Relaxed structures: Al(001) on Mg-ended KMgF3(001) (cubic perovskite structure)

The metal film is strained to fit the substrate, and the learned potential PET-MAD placed it. DFT then relaxed the substrate's upper half and the film's two nearest planes, with the rest of the film rigid.

The substrate's slab alone (45 F, 15 K and 15 Mg atoms), relaxed in r2SCAN+rVV10:
75
Lattice="3.9621 7.9243 0 -7.9243 3.9621 0 0 0 30.1574" pbc="T T F"
F -1.981 1.981 5.5
F -5.943 5.943 5.5
F -1.981 5.943 5.5
F 1.981 5.943 5.5
F -1.981 9.905 5.5
K 0 0 5.567
K -3.962 3.962 5.567
K 0 3.962 5.567
K -3.962 7.924 5.567
K 0 7.924 5.567
F -3.962 1.981 7.494
Mg -1.981 1.981 7.466
F 0 1.981 7.494
F -5.943 3.962 7.494
F -1.981 3.962 7.494
F 1.981 3.962 7.494
Mg -5.943 5.943 7.466
F -3.962 5.943 7.494
Mg -1.981 5.943 7.466
F 0 5.943 7.494
Mg 1.981 5.943 7.466
F -1.981 7.924 7.494
F 1.981 7.924 7.494
F -3.962 9.905 7.494
Mg -1.981 9.905 7.466
K 0 0 9.465
F -1.981 1.981 9.465
K -3.962 3.962 9.465
K 0 3.962 9.465
F -5.943 5.943 9.465
F -1.981 5.943 9.465
F 1.981 5.943 9.465
K -3.962 7.924 9.465
K 0 7.924 9.465
F -1.981 9.905 9.465
Mg -1.981 1.981 11.44
Mg -5.943 5.943 11.44
Mg -1.981 5.943 11.44
Mg 1.981 5.943 11.44
Mg -1.981 9.905 11.44
F -3.962 1.981 11.457
F 0 1.981 11.457
F -5.943 3.962 11.457
F -1.981 3.962 11.457
F 1.981 3.962 11.457
F -3.962 5.943 11.457
F 0 5.943 11.457
F -1.981 7.924 11.457
F 1.981 7.924 11.457
F -3.962 9.905 11.457
F -1.981 1.981 13.423
F -5.943 5.943 13.423
F -1.981 5.943 13.423
F 1.981 5.943 13.423
F -1.981 9.905 13.423
K 0 0 13.481
K -3.962 3.962 13.481
K 0 3.962 13.481
K -3.962 7.924 13.481
K 0 7.924 13.481
Mg -1.981 1.981 15.359
Mg -5.943 5.943 15.359
Mg -1.981 5.943 15.359
Mg 1.981 5.943 15.359
Mg -1.981 9.905 15.359
F -3.962 1.981 15.472
F 0 1.981 15.472
F -5.943 3.962 15.472
F -1.981 3.962 15.472
F 1.981 3.962 15.472
F -3.962 5.943 15.472
F 0 5.943 15.472
F -1.981 7.924 15.472
F 1.981 7.924 15.472
F -3.962 9.905 15.472

The strained film alone (40 Al atoms), relaxed in r2SCAN+rVV10:
40
Lattice="3.9621 7.9243 0 -7.9243 3.9621 0 0 0 30.1574" pbc="T T F"
Al -0.477 1.854 17.659
Al -3.251 2.25 17.659
Al -0.081 4.628 17.659
Al -2.855 5.024 17.659
Al -5.628 5.42 17.659
Al 3.089 7.005 17.659
Al 0.315 7.401 17.659
Al -2.458 7.797 17.659
Al -5.232 8.193 17.659
Al -2.062 10.571 17.659
Al 1.108 3.043 19.702
Al -1.665 3.439 19.702
Al -4.439 3.835 19.702
Al -7.212 4.231 19.702
Al 1.505 5.816 19.702
Al -1.269 6.212 19.702
Al -4.042 6.609 19.702
Al 1.901 8.59 19.702
Al -0.873 8.986 19.702
Al -3.646 9.382 19.702
Al -0.474 1.854 21.711
Al -3.248 2.25 21.711
Al -0.078 4.627 21.711
Al -2.852 5.023 21.711
Al -5.625 5.419 21.711
Al 3.091 7.004 21.711
Al 0.318 7.401 21.711
Al -2.456 7.797 21.711
Al -5.229 8.193 21.711
Al -2.059 10.57 21.711
Al 1.11 3.042 23.706
Al -1.663 3.438 23.706
Al -4.437 3.835 23.706
Al -7.21 4.231 23.706
Al 1.507 5.816 23.706
Al -1.267 6.212 23.706
Al -4.04 6.608 23.706
Al 1.903 8.589 23.706
Al -0.871 8.985 23.706
Al -3.644 9.382 23.706
